Relaxed point defects in Ti4AlC3 (P63/mmc)

Each is one defect in a periodic cell, named by the atoms that it adds and removes. Nearby atoms may have rearranged, and its site needn't be the most stable one. Unless it was free, the lattice is the bulk crystal's, which may come from another functional.

One interstitial C atom (Al14C43Ti56), relaxed in r2SCAN with the lattice free:
113
Lattice="6.1558 5.331 0 1.5389 -7.9966 0 0 0 -23.5345" pbc="T T T"
C 7.693 -2.663 -23.527
Ti 3.077 -3.551 -22.357
Ti 4.619 -0.889 -22.355
Ti 3.072 1.779 -22.355
Ti 6.156 1.784 -22.355
Ti 1.539 -6.23 -22.325
Ti 6.165 -3.544 -22.325
Ti 1.526 -0.88 -22.325
C 1.542 -4.444 -21.016
C 4.617 -4.434 -21.016
C 3.071 -1.775 -21.016
C 6.151 -1.772 -20.972
C 1.541 0.893 -20.972
C 4.615 0.891 -21.023
C 6.154 3.553 -20.973
Ti 3.091 -5.316 -19.957
Ti 1.541 -2.681 -19.957
Ti 4.598 -2.656 -19.957
Ti 3.093 0.004 -19.961
Ti 6.146 0.016 -19.961
Ti 4.608 2.654 -19.961
Ti 7.693 -2.663 -19.769
Al 1.534 -5.975 -17.663
Al 5.947 -3.675 -17.663
Al 3.077 -3.551 -17.663
C 7.693 -2.663 -17.663
Al 1.749 -1.004 -17.663
Al 4.626 -0.84 -17.663
Al 3.111 1.748 -17.663
Al 6.11 1.766 -17.663
Ti 7.693 -2.663 -15.558
Ti 3.091 -5.316 -15.369
Ti 1.541 -2.681 -15.369
Ti 4.598 -2.656 -15.369
Ti 3.093 0.004 -15.366
Ti 6.146 0.016 -15.366
Ti 4.608 2.654 -15.366
C 6.151 -1.772 -14.354
C 1.541 0.893 -14.354
C 6.154 3.553 -14.354
C 1.542 -4.444 -14.31
C 4.617 -4.434 -14.31
C 3.071 -1.775 -14.31
C 4.615 0.891 -14.303
Ti 1.539 -6.23 -13.001
Ti 3.077 -3.551 -12.969
Ti 6.165 -3.544 -13.001
Ti 1.526 -0.88 -13.001
Ti 4.619 -0.889 -12.971
Ti 3.072 1.779 -12.971
Ti 6.156 1.784 -12.971
C 3.075 -5.331 -11.78
C 1.536 -2.66 -11.78
C 4.619 -2.662 -11.78
C 7.693 -2.663 -11.799
C 3.075 0.002 -11.782
C 6.156 0.002 -11.782
C 4.615 2.67 -11.782
Ti 1.538 -4.444 -10.584
Ti 4.619 -4.437 -10.584
Ti 3.073 -1.772 -10.584
Ti 6.156 -1.775 -10.584
Ti 1.536 0.89 -10.584
Ti 4.615 0.891 -10.579
Ti 6.154 3.559 -10.584
C 1.538 -6.217 -9.239
C 3.077 -3.551 -9.235
C 6.154 -3.551 -9.239
C 1.537 -0.886 -9.239
C 4.616 -0.885 -9.236
C 3.077 1.779 -9.236
C 6.154 1.78 -9.236
Ti 3.077 -5.329 -8.179
Ti 1.537 -2.663 -8.179
Ti 4.615 -2.662 -8.179
Ti 7.693 -2.663 -8.181
Ti 3.076 0.002 -8.179
Ti 6.155 0.002 -8.179
Ti 4.615 2.67 -8.179
Al 1.538 -4.44 -5.896
Al 4.616 -4.439 -5.896
Al 3.076 -1.774 -5.896
Al 6.155 -1.775 -5.896
Al 1.537 0.891 -5.896
Al 4.615 0.891 -5.896
Al 6.154 3.558 -5.896
Ti 3.077 -5.329 -3.613
Ti 1.537 -2.663 -3.613
Ti 4.615 -2.662 -3.613
Ti 7.693 -2.663 -3.611
Ti 3.076 0.002 -3.613
Ti 6.155 0.002 -3.613
Ti 4.615 2.67 -3.613
C 1.538 -6.217 -2.553
C 3.077 -3.551 -2.557
C 6.154 -3.551 -2.553
C 1.537 -0.886 -2.553
C 4.616 -0.885 -2.556
C 3.077 1.779 -2.556
C 6.154 1.78 -2.556
Ti 1.538 -4.444 -1.208
Ti 4.619 -4.437 -1.208
Ti 3.073 -1.772 -1.208
Ti 6.156 -1.775 -1.208
Ti 1.536 0.89 -1.208
Ti 4.615 0.891 -1.213
Ti 6.154 3.559 -1.208
C 3.075 -5.331 -0.012
C 1.536 -2.66 -0.012
C 4.619 -2.662 -0.012
C 3.075 0.002 -0.01
C 6.156 0.002 -0.01
C 4.615 2.67 -0.01
